Relaxed structures from a DFT study of these cases:
- an O vacancy near the interface of amorphous HfO2 on amorphous InGaZn4O7
- an O vacancy with added F near the interface of amorphous HfO2 on amorphous InGaZn4O7

They can include metastable forms and reference structures, such as a clean host or a free molecule. Learned potentials proposed many of the starting structures, and made any amorphous part.

A periodic cell (FGa11Hf40In11O156Zn44, charge +2, net moment 1 μB), relaxed in r2SCAN:
263
Lattice="11 0 0 0 11 0 0 0 26.5684" pbc="T T T"
O 4.37 8.584 0.18
O 10.934 7.092 0.549
O 2.897 6.457 0.729
In 1.402 2.505 0.835
O 9.703 9.47 0.862
O 6.741 8.948 0.951
Zn 0.147 10.749 1.032
Zn 7.33 7.097 1.117
O 6.166 5.543 1.34
Zn 5.937 1.762 1.431
O 1.185 4.458 1.488
Zn 2.849 8.356 1.499
O 1.854 9.958 1.519
O 5.154 10.975 1.524
In 7.987 10.474 1.612
O 10.83 1.532 2.005
Zn 4.423 5.983 2.008
Zn 3.32 0.068 2.159
Zn 10.162 7.932 2.165
O 7.785 1.407 2.352
O 2.591 1.88 2.466
O 5.348 3.244 2.505
Zn 5.502 9.111 2.541
O 8.877 4.095 2.659
Zn 6.907 4.327 2.704
Ga 9.293 2.337 2.794
O 8.43 7.235 2.773
O 4.218 7.739 2.93
Zn 1.543 5.495 2.981
O 3.365 5.333 3.628
O 0.117 6.578 3.599
O 7.049 9.913 3.588
Zn 0.996 1.712 3.662
In 3.77 3.131 3.777
O 10.227 9.209 3.928
O 4.008 10.597 4.015
In 9.053 5.68 4.095
Zn 5.84 0.225 4.385
Zn 8.213 8.617 4.386
O 10.023 1.9 4.513
O 7.089 4.883 4.605
O 2.192 8.361 4.583
Ga 3.588 6.995 4.68
Ga 0.394 8.003 4.755
Zn 10.199 10.955 4.817
O 1.982 3.047 4.932
O 5.156 2.038 5.016
O 1.28 0.272 5.165
Ga 2.756 10.034 5.177
Zn 6.449 3.361 5.512
O 8.297 7.18 5.653
O 5.06 7.369 5.728
O 10.111 4.965 5.794
Zn 1.09 4.705 5.905
Zn 9.617 3.071 6.14
Zn 6.544 6.141 6.098
O 2.445 6.093 6.202
Ga 1.534 1.778 6.331
O 9.086 10.463 6.296
O 6.104 10.834 6.383
O 0.132 7.877 6.561
Zn 5.412 8.986 6.73
Zn 4.793 1.309 6.773
O 7.828 2.437 6.756
O 5.37 4.506 6.874
O 3.331 9.497 6.89
Ga 7.761 0.518 6.987
O 0.441 3.07 7.025
O 2.937 1.187 7.345
In 9.478 6.578 7.315
Zn 3.746 5.336 7.489
Zn 2.01 7.733 7.518
Zn 10.349 9.51 7.453
F 0.157 0.587 7.682
O 7.643 5.553 7.96
O 6.366 8.365 8.346
In 6.606 3.694 8.433
Ga 2.675 10.547 8.399
O 5.273 2.046 8.512
O 1.24 9.333 8.609
O 10.692 5.619 8.731
O 7.693 0.314 8.794
Zn 0.675 3.966 8.768
O 3.424 6.996 8.824
O 9.414 8.379 8.784
O 2.643 4.21 8.871
Zn 3.377 2.433 9.197
Zn 4.653 8.401 9.437
Ga 0.292 1.055 9.509
In 6.763 6.509 9.601
O 4.167 10.285 9.57
Zn 5.744 0.568 9.652
O 2.081 0.857 9.771
In 7.73 9.381 9.805
O 10.694 2.698 9.863
O 5.338 4.965 10
In 10.969 9.014 10.335
O 10.124 10.95 10.318
O 7.375 3.194 10.424
In 3.278 5.584 10.442
Zn 8.243 1.414 10.451
Ga 10.298 6.003 10.461
O 6.064 8.051 10.85
O 8.447 6.195 10.88
O 4.093 2.142 11.032
O 0.621 7.171 10.992
O 6.906 0.019 11.12
Zn 5.575 3.427 11.358
In 3.343 0.036 11.516
O 8.979 8.933 11.504
Zn 8.428 4.35 11.647
O 10.427 4.648 11.735
Zn 10.765 2.727 11.825
O 1.587 9.845 11.859
O 2.298 4.634 12.07
O 3.72 6.942 12.076
Zn 2.085 8.013 12.169
Zn 9.431 10.7 12.228
O 9.092 1.654 12.287
Zn 2.757 2.71 12.4
Zn 8.309 7.453 12.556
Ga 5.178 7.99 12.566
O 4.701 9.778 12.58
O 1.023 1.87 12.977
Zn 6.371 10.814 12.959
Zn 0.586 5.489 13.086
O 5.145 4.054 13.161
O 3.703 0.985 13.445
O 6.553 7.058 13.406
O 8.188 4.146 13.565
Zn 3.494 5.16 13.606
Zn 1.044 10.93 13.698
O 6.542 1.65 13.784
O 1.387 7.169 13.752
Ga 8.267 2.314 13.86
O 9.548 6.712 13.885
O 10.218 10.026 13.862
Zn 6.484 5.121 13.977
Zn 10.746 8.174 14.317
O 7.163 9.606 14.275
O 2.96 3.251 14.403
O 10.94 4.309 14.638
Zn 4.071 10.298 14.59
Hf 4.808 2.266 14.677
O 4.517 8.239 14.71
O 2.172 9.766 14.864
Hf 1.15 2.74 15.003
O 9.308 1.554 15.172
Hf 9.282 5.297 15.339
O 3.103 5.796 15.424
Hf 2.575 7.753 15.401
Hf 8.741 10.36 15.356
Hf 6.505 7.869 15.513
O 0.979 0.904 15.62
O 7.261 5.923 15.613
O 4.76 0.706 16.006
O 5.12 3.797 16.03
O 0.637 7.969 16.142
O 8.462 8.376 16.108
O 8.206 3.792 16.236
O 7.532 0.481 16.541
O 10.241 10.033 16.612
O 1.849 3.35 16.833
Hf 1.302 10.297 16.861
O 5.357 6.557 17.016
O 5.866 9.104 17.005
Hf 3.404 4.674 17.104
O 9.809 6.044 17.136
Hf 8.74 2.086 17.203
O 2.894 8.781 17.18
Hf 6.599 4.725 17.37
Hf 10.077 8.055 17.439
Hf 5.837 0.067 17.65
O 1.937 0.703 18.096
O 10.251 3.526 18.07
Hf 4.459 7.924 18.183
O 10.134 1.043 18.313
O 7.236 2.846 18.313
O 2.967 6.227 18.342
Hf 0.907 2.311 18.523
O 4.882 4.255 18.5
O 0.316 9.389 18.631
O 7.678 5.82 18.768
O 8.753 8.637 18.935
O 7.474 0.246 19.007
O 4.723 9.872 18.964
O 5.088 1.48 19.215
Hf 9.563 5.102 19.195
O 2.299 3.777 19.275
O 0.286 6.83 19.36
Hf 9.346 10.591 19.557
O 5.61 7.398 19.834
Hf 4.174 3.212 20.08
Hf 1.841 5.654 20.104
Hf 7.187 1.953 20.271
Hf 7.644 7.636 20.282
O 8.626 3.604 20.382
Hf 1.046 8.735 20.353
O 0.607 1.972 20.529
O 2.379 10.279 20.552
Hf 4.342 10.944 20.557
O 2.728 7.553 20.663
O 10.927 4.652 20.755
O 8.947 1.086 20.864
O 8.949 6.36 20.99
O 5.894 3.373 21.114
O 10.86 10.308 21.054
O 3.314 1.641 21.184
O 3.605 5.018 21.197
O 8.323 9.483 21.301
O 6.151 0.492 21.437
Hf 9.983 2.704 21.568
Hf 4.673 7.334 21.665
Hf 1.566 0.676 21.816
O 4.691 9.406 21.896
O 10.953 7.953 22.068
O 6.69 7.938 22.161
O 1.401 5.906 22.336
Hf 10.234 5.862 22.48
O 7.878 2.506 22.739
O 5.755 5.84 22.671
Hf 6.582 9.989 22.689
Hf 9.863 9.796 22.828
O 10.842 1.133 22.96
O 1.787 3.268 23.013
Hf 6.522 4.011 22.954
O 1.65 9.702 23.01
O 10.327 3.9 23.205
Hf 3.004 4.705 23.155
O 3.565 7.204 23.384
Hf 1.545 7.698 23.447
O 8.263 5.378 23.535
O 4.633 3.443 23.636
O 8.272 10.807 23.595
O 2.365 0.973 23.776
O 8.849 8.163 23.752
Hf 7.085 7.04 24.097
O 5.722 0.577 24.245
Hf 0.572 2.442 24.464
O 10.985 6.671 24.499
O 6.053 8.856 24.518
Hf 7.737 1.419 24.661
O 10.773 9.619 24.721
Hf 4.035 1.828 24.802
Zn 9.121 4.055 24.855
O 2.494 5.608 24.922
O 7.129 3.492 25.031
Hf 1.826 10.398 24.996
O 9.517 2.109 25.121
O 5.578 6.09 25.28
O 2.149 8.381 25.282
Hf 3.881 7.128 25.516
O 2.442 2.84 25.638
Hf 9.839 8.056 25.636
O 0.001 4.043 25.737
O 3.657 10.994 25.76
O 8.156 6.999 25.919
O 0.786 0.848 26.025
Hf 5.548 10.136 26.083
O 7.274 0.348 26.346
O 5.199 2.602 26.349
Zn 5.904 4.426 26.295
Hf 1.054 5.619 26.374

A periodic cell (FGa11Hf40In11O156Zn44, charge +3), relaxed in r2SCAN:
263
Lattice="11 0 0 0 11 0 0 0 26.5684" pbc="T T T"
O 4.378 8.578 0.174
O 10.934 7.095 0.549
O 2.901 6.445 0.722
In 1.42 2.503 0.839
O 9.7 9.473 0.87
O 6.736 8.933 0.963
Zn 0.152 10.746 1.039
Zn 7.325 7.084 1.12
O 6.172 5.521 1.325
Zn 5.918 1.766 1.438
O 1.183 4.453 1.485
Zn 2.856 8.346 1.495
O 1.861 9.95 1.522
O 5.169 10.958 1.529
In 7.981 10.477 1.616
O 10.839 1.531 2.008
Zn 4.426 5.965 2.003
Zn 3.327 0.058 2.159
Zn 10.157 7.93 2.167
O 7.784 1.413 2.343
O 2.606 1.872 2.466
O 5.362 3.245 2.535
Zn 5.499 9.107 2.562
O 8.884 4.094 2.661
Zn 6.92 4.326 2.704
Ga 9.297 2.332 2.792
O 8.423 7.228 2.773
O 4.225 7.723 2.925
Zn 1.541 5.488 2.981
O 3.364 5.325 3.625
O 0.114 6.572 3.598
O 7.053 9.911 3.592
Zn 1 1.706 3.66
In 3.768 3.13 3.788
O 10.226 9.199 3.93
O 4.02 10.573 4.009
In 9.06 5.676 4.097
Zn 5.843 0.222 4.393
Zn 8.216 8.617 4.396
O 10.021 1.893 4.514
O 7.094 4.872 4.607
O 2.196 8.351 4.581
Ga 3.591 6.984 4.68
Ga 0.398 7.996 4.754
Zn 10.201 10.949 4.814
O 1.977 3.041 4.93
O 5.152 2.028 5.023
O 1.286 0.265 5.161
Ga 2.761 10.025 5.173
Zn 6.451 3.347 5.51
O 8.29 7.17 5.654
O 5.064 7.361 5.727
O 10.111 4.96 5.799
Zn 1.089 4.698 5.907
Zn 9.617 3.064 6.139
Zn 6.544 6.129 6.098
O 2.446 6.085 6.203
Ga 1.534 1.771 6.329
O 9.082 10.451 6.29
O 6.103 10.829 6.392
O 0.13 7.869 6.559
Zn 5.414 8.978 6.729
Zn 4.792 1.302 6.781
O 7.826 2.431 6.76
O 5.373 4.503 6.872
O 3.335 9.492 6.888
Ga 7.766 0.512 6.986
O 0.441 3.061 7.027
O 2.935 1.183 7.348
In 9.478 6.569 7.315
Zn 10.349 9.503 7.448
Zn 3.745 5.327 7.49
Zn 2.009 7.724 7.515
F 0.153 0.575 7.681
O 7.64 5.55 7.963
In 6.609 3.689 8.434
O 6.368 8.362 8.352
Ga 2.675 10.542 8.393
O 5.267 2.046 8.524
O 1.244 9.325 8.609
O 10.693 5.616 8.734
O 7.697 0.311 8.795
Zn 0.672 3.961 8.767
O 3.423 6.992 8.826
O 9.417 8.375 8.786
O 2.641 4.206 8.876
Zn 3.372 2.429 9.2
Zn 4.649 8.398 9.43
Ga 0.288 1.05 9.504
Zn 5.754 0.554 9.636
In 6.757 6.508 9.602
O 4.166 10.283 9.57
O 2.078 0.853 9.77
In 7.737 9.377 9.804
O 10.687 2.692 9.861
O 5.335 4.963 10.006
In 10.97 9.008 10.329
O 10.128 10.943 10.323
O 7.37 3.189 10.427
In 3.276 5.583 10.443
Zn 8.244 1.412 10.451
Ga 10.294 6 10.462
O 8.442 6.196 10.881
O 6.051 8.053 10.854
O 4.078 2.146 11.05
O 0.617 7.167 11.002
O 6.904 0.014 11.115
Zn 5.573 3.428 11.361
In 3.334 0.034 11.5
O 8.978 8.933 11.512
Zn 8.424 4.348 11.643
O 10.422 4.644 11.734
Zn 10.759 2.722 11.821
O 1.588 9.842 11.869
O 2.296 4.632 12.073
O 3.714 6.937 12.095
Zn 2.075 8.007 12.176
Zn 9.442 10.697 12.232
O 9.089 1.647 12.289
Zn 2.751 2.713 12.404
Zn 8.305 7.449 12.552
Ga 5.174 7.992 12.565
O 4.705 9.792 12.592
O 1.019 1.869 12.977
Zn 6.393 10.817 12.955
Zn 0.579 5.487 13.084
O 5.143 4.057 13.166
O 6.548 7.067 13.415
O 3.671 0.971 13.455
O 8.185 4.147 13.564
Zn 3.495 5.17 13.604
Zn 1.05 10.927 13.694
O 6.533 1.653 13.779
O 1.379 7.165 13.764
Ga 8.262 2.315 13.857
O 9.544 6.707 13.88
O 10.219 10.029 13.878
Zn 6.484 5.127 13.973
Zn 10.733 8.171 14.31
O 7.159 9.612 14.284
O 2.96 3.239 14.388
O 10.938 4.303 14.637
Zn 4.076 10.294 14.575
Hf 4.811 2.278 14.688
O 4.511 8.256 14.714
O 2.179 9.768 14.863
Hf 1.142 2.733 15
O 9.306 1.557 15.171
Hf 9.279 5.293 15.331
O 3.1 5.796 15.428
Hf 2.573 7.754 15.404
Hf 8.736 10.365 15.361
Hf 6.513 7.873 15.52
O 0.97 0.899 15.624
O 7.261 5.925 15.615
O 4.756 0.695 15.988
O 5.111 3.791 16.037
O 0.626 8.012 16.138
O 8.476 8.375 16.105
O 8.201 3.791 16.232
O 7.52 0.493 16.53
O 10.22 10.053 16.654
O 1.853 3.349 16.822
Hf 1.3 10.294 16.865
O 5.352 6.563 17.01
O 5.873 9.107 17.01
Hf 3.399 4.684 17.121
O 9.819 6.034 17.13
Hf 8.729 2.09 17.199
O 2.891 8.784 17.179
Hf 6.599 4.734 17.371
Hf 10.083 8.041 17.457
Hf 5.832 0.073 17.651
O 1.945 0.702 18.093
O 10.244 3.512 18.077
Hf 4.46 7.931 18.183
O 10.144 1.038 18.305
O 7.232 2.857 18.311
O 2.965 6.243 18.349
Hf 0.918 2.316 18.519
O 4.883 4.271 18.504
O 0.322 9.382 18.639
O 7.68 5.83 18.758
O 8.745 8.639 18.929
O 7.477 0.255 18.994
O 4.717 9.88 18.963
O 5.088 1.487 19.21
Hf 9.561 5.112 19.198
O 2.3 3.795 19.256
O 0.27 6.824 19.345
Hf 9.34 10.58 19.556
O 5.604 7.403 19.835
Hf 4.173 3.223 20.083
Hf 1.831 5.664 20.108
Hf 7.181 1.966 20.265
Hf 7.636 7.647 20.284
O 8.624 3.619 20.375
Hf 1.049 8.755 20.37
O 0.607 1.979 20.519
O 2.378 10.295 20.56
Hf 4.341 10.955 20.558
O 2.718 7.556 20.681
O 8.954 1.109 20.832
O 10.922 4.657 20.76
O 8.948 6.37 20.978
O 5.891 3.378 21.114
O 10.853 10.319 21.053
O 3.315 1.656 21.179
O 3.59 5.005 21.209
O 8.323 9.499 21.293
O 6.155 0.501 21.429
Hf 9.986 2.721 21.565
Hf 4.672 7.346 21.672
Hf 1.566 0.698 21.826
O 4.692 9.415 21.895
O 10.95 7.956 22.069
O 6.694 7.95 22.163
O 1.394 5.902 22.338
Hf 10.218 5.884 22.483
O 7.888 2.511 22.712
O 5.779 5.849 22.653
Hf 6.585 10.004 22.69
Hf 9.874 9.819 22.841
O 10.828 1.13 22.955
O 1.736 3.241 22.975
Hf 6.519 4.017 22.955
O 1.631 9.704 23.005
O 10.314 3.907 23.212
Hf 2.965 4.677 23.154
O 3.572 7.199 23.386
Hf 1.55 7.694 23.448
O 8.283 5.416 23.51
O 4.619 3.453 23.636
O 8.273 10.833 23.582
O 2.365 0.976 23.779
O 8.845 8.192 23.764
Hf 7.089 7.053 24.104
O 5.723 0.585 24.242
Hf 0.549 2.434 24.479
O 10.98 6.689 24.496
O 6.056 8.865 24.515
Hf 7.725 1.43 24.671
O 10.774 9.639 24.735
Hf 4.051 1.846 24.842
Zn 9.108 4.062 24.85
O 2.474 5.613 24.908
O 7.154 3.515 24.993
Hf 1.832 10.402 24.994
O 9.518 2.1 25.124
O 5.584 6.085 25.274
O 2.161 8.386 25.274
Hf 3.882 7.113 25.515
O 2.407 2.864 25.609
Hf 9.841 8.072 25.641
O 10.977 4.055 25.732
O 3.659 10.997 25.768
O 8.153 7.012 25.926
O 0.794 0.85 26.036
Hf 5.544 10.138 26.076
O 7.28 0.332 26.338
Zn 5.905 4.391 26.276
O 5.158 2.582 26.375
Hf 1.044 5.615 26.373

A periodic cell (FGa11Hf40In11O156Zn44, net moment 1 μB), relaxed in r2SCAN:
263
Lattice="11 0 0 0 11 0 0 0 26.5684" pbc="T T T"
O 4.368 8.579 0.171
O 10.933 7.089 0.539
O 2.903 6.438 0.709
In 1.445 2.492 0.833
O 9.708 9.472 0.849
O 6.756 8.942 0.926
Zn 0.162 10.743 1.043
Zn 7.325 7.08 1.101
O 6.171 5.519 1.314
Zn 5.903 1.762 1.425
O 1.194 4.447 1.475
Zn 2.857 8.341 1.495
O 5.157 10.949 1.532
O 1.851 9.936 1.565
In 7.985 10.484 1.591
O 10.851 1.534 2.001
Zn 4.432 5.958 1.993
Zn 3.327 0.046 2.178
Zn 10.162 7.931 2.157
O 7.796 1.41 2.339
O 2.612 1.869 2.47
O 5.374 3.235 2.541
Zn 5.519 9.096 2.526
O 8.898 4.094 2.646
Zn 6.926 4.322 2.688
Ga 9.306 2.332 2.784
O 8.431 7.226 2.758
O 4.234 7.722 2.913
Zn 1.544 5.473 2.982
O 3.369 5.324 3.617
O 0.12 6.571 3.587
O 7.057 9.907 3.575
Zn 1.006 1.704 3.66
In 3.788 3.126 3.791
O 10.235 9.199 3.915
O 4.018 10.584 4.029
In 9.062 5.674 4.088
Zn 5.852 0.216 4.384
Zn 8.217 8.61 4.374
O 10.029 1.894 4.507
O 7.105 4.875 4.6
O 2.203 8.349 4.574
Ga 3.6 6.982 4.667
Ga 0.404 7.995 4.744
Zn 10.201 10.947 4.806
O 1.988 3.037 4.931
O 5.165 2.019 5.03
O 1.284 0.26 5.166
Ga 2.76 10.021 5.182
Zn 6.46 3.349 5.5
O 8.307 7.177 5.645
O 5.073 7.359 5.712
O 10.121 4.959 5.791
Zn 1.099 4.695 5.894
Zn 9.624 3.063 6.133
Zn 6.555 6.128 6.091
O 2.458 6.083 6.197
Ga 1.543 1.768 6.33
O 9.094 10.445 6.289
O 6.113 10.816 6.386
O 0.145 7.869 6.554
Zn 5.423 8.97 6.721
Zn 4.803 1.292 6.782
O 7.837 2.423 6.757
O 5.381 4.495 6.873
O 3.333 9.476 6.896
Ga 7.773 0.504 6.983
O 0.445 3.056 7.026
O 2.941 1.169 7.349
In 9.489 6.567 7.307
Zn 10.361 9.498 7.447
Zn 3.751 5.316 7.486
Zn 2.022 7.72 7.509
F 0.149 0.573 7.692
O 7.66 5.541 7.955
O 6.374 8.351 8.343
In 6.63 3.67 8.421
Ga 2.682 10.534 8.403
O 5.276 2.032 8.524
O 1.248 9.322 8.617
O 10.705 5.616 8.737
O 7.705 0.3 8.795
Zn 0.681 3.959 8.762
O 3.425 6.985 8.827
O 9.43 8.374 8.788
O 2.648 4.196 8.874
Zn 3.385 2.422 9.201
Zn 4.658 8.389 9.424
Ga 0.297 1.05 9.511
Zn 5.76 0.543 9.643
In 6.763 6.49 9.592
O 4.173 10.274 9.578
O 2.085 0.847 9.778
In 7.738 9.363 9.802
O 10.694 2.693 9.865
O 5.338 4.953 10.015
In 10.974 9.007 10.336
O 10.134 10.949 10.338
O 7.379 3.183 10.435
In 3.281 5.576 10.444
Zn 8.249 1.406 10.452
Ga 10.301 5.995 10.464
O 6.063 8.04 10.847
O 8.449 6.191 10.885
O 4.084 2.141 11.05
O 0.618 7.165 11.015
O 6.916 0.011 11.127
Zn 5.574 3.42 11.358
In 3.353 0.032 11.521
O 8.982 8.926 11.511
Zn 8.426 4.343 11.647
O 10.423 4.641 11.743
Zn 10.758 2.719 11.824
O 1.597 9.839 11.877
O 2.287 4.637 12.079
O 3.726 6.923 12.108
Zn 2.092 8.003 12.177
Zn 9.426 10.692 12.236
O 9.09 1.647 12.303
Zn 2.743 2.713 12.395
Zn 8.315 7.443 12.554
Ga 5.187 7.985 12.554
O 4.71 9.77 12.593
O 1.018 1.861 12.975
Zn 6.378 10.813 12.965
Zn 0.589 5.488 13.086
O 5.146 4.048 13.173
O 6.557 7.065 13.415
O 3.705 0.97 13.463
O 8.188 4.145 13.572
Zn 3.496 5.162 13.608
Zn 1.052 10.915 13.693
O 6.541 1.649 13.8
O 1.389 7.169 13.767
Ga 8.267 2.313 13.873
O 9.549 6.709 13.894
O 10.218 10.021 13.872
Zn 6.484 5.125 13.973
Zn 10.748 8.169 14.331
O 7.164 9.612 14.291
O 2.951 3.243 14.394
O 10.935 4.304 14.641
Zn 4.076 10.291 14.602
Hf 4.801 2.265 14.682
O 4.519 8.242 14.739
O 2.175 9.758 14.874
Hf 1.141 2.729 14.996
O 9.313 1.557 15.186
Hf 9.277 5.291 15.341
O 3.097 5.787 15.435
Hf 2.581 7.747 15.416
Hf 8.746 10.357 15.369
Hf 6.507 7.872 15.528
O 0.982 0.893 15.614
O 7.257 5.921 15.616
O 4.762 0.71 16.02
O 5.098 3.791 16.041
O 8.47 8.373 16.113
O 8.195 3.786 16.236
O 0.644 7.963 16.157
O 7.535 0.48 16.548
O 10.248 10.024 16.62
O 1.84 3.343 16.821
Hf 1.306 10.296 16.868
O 5.361 6.57 17.019
O 5.878 9.111 17.021
Hf 3.389 4.668 17.122
O 9.809 6.043 17.132
Hf 8.73 2.09 17.223
O 2.897 8.791 17.189
Hf 6.593 4.724 17.375
Hf 10.089 8.05 17.459
Hf 5.841 0.08 17.667
O 1.941 0.71 18.091
O 10.246 3.527 18.064
Hf 4.463 7.93 18.192
O 10.141 1.042 18.303
O 7.231 2.859 18.328
O 2.967 6.241 18.34
Hf 0.902 2.315 18.519
O 4.877 4.271 18.506
O 0.322 9.395 18.643
O 7.67 5.815 18.747
O 8.742 8.656 18.923
O 7.478 0.273 19.015
O 4.721 9.882 18.969
O 5.082 1.488 19.214
O 2.3 3.798 19.243
Hf 9.552 5.114 19.189
O 0.278 6.841 19.336
Hf 9.348 10.601 19.561
O 5.61 7.414 19.841
Hf 4.175 3.223 20.087
Hf 1.826 5.663 20.106
Hf 7.19 1.972 20.316
Hf 7.641 7.68 20.299
O 8.634 3.623 20.377
Hf 1.048 8.755 20.375
O 0.612 1.986 20.518
O 2.376 10.3 20.553
Hf 4.337 10.958 20.561
O 10.926 4.665 20.743
O 2.724 7.558 20.661
O 8.965 1.103 20.853
O 8.958 6.392 20.945
O 5.884 3.4 21.113
O 10.858 10.323 21.055
O 3.314 1.658 21.183
O 3.571 4.998 21.205
O 8.327 9.499 21.289
O 6.143 0.503 21.438
Hf 9.992 2.725 21.567
Hf 4.668 7.35 21.681
Hf 1.566 0.7 21.831
O 4.681 9.424 21.897
O 10.938 7.963 22.067
O 6.684 7.966 22.17
O 1.389 5.91 22.33
Hf 10.198 5.877 22.477
O 7.842 2.51 22.675
O 5.732 5.859 22.658
Hf 6.557 10.021 22.727
Hf 9.851 9.84 22.837
O 10.824 1.125 22.943
O 1.722 3.233 22.957
Hf 6.529 4.04 22.978
O 1.652 9.694 22.994
Hf 2.948 4.654 23.149
O 10.286 3.916 23.204
O 8.259 5.457 23.447
O 3.559 7.249 23.387
Hf 1.531 7.693 23.453
O 4.611 3.449 23.634
O 8.257 10.853 23.573
O 2.349 0.973 23.779
O 8.822 8.225 23.773
Hf 7.081 7.048 24.097
O 5.706 0.56 24.235
Hf 0.525 2.432 24.477
O 10.955 6.684 24.484
O 6.034 8.861 24.522
Hf 7.738 1.478 24.663
O 10.773 9.636 24.714
Hf 4.05 1.85 24.853
Zn 9.116 4.105 24.892
O 2.459 5.63 24.884
O 7.164 3.548 24.98
Hf 1.829 10.401 24.985
O 9.529 2.057 25.104
O 5.571 6.088 25.269
O 2.129 8.38 25.288
Hf 3.88 7.125 25.504
O 2.38 2.881 25.586
Hf 9.832 8.072 25.632
O 10.959 4.065 25.732
O 3.644 10.987 25.767
O 8.169 6.978 25.907
O 0.806 0.839 26.042
Hf 5.54 10.148 26.082
O 7.261 0.368 26.332
Zn 5.889 4.367 26.274
O 5.097 2.565 26.374
Hf 1.046 5.612 26.367
